Relaxed crystal structures

CsSbCl6 (R-3), relaxed in r2SCAN+rVV10:
{"group": "R-3", "cell": {"a": 9.504, "c": 8.846}, "sites": [["Cs", "3b", 0, 0, 0.5], ["Sb", "3a", 0, 0, 0], ["Cl", "18f", 0.1735, 0.2253, 0.1578]]}
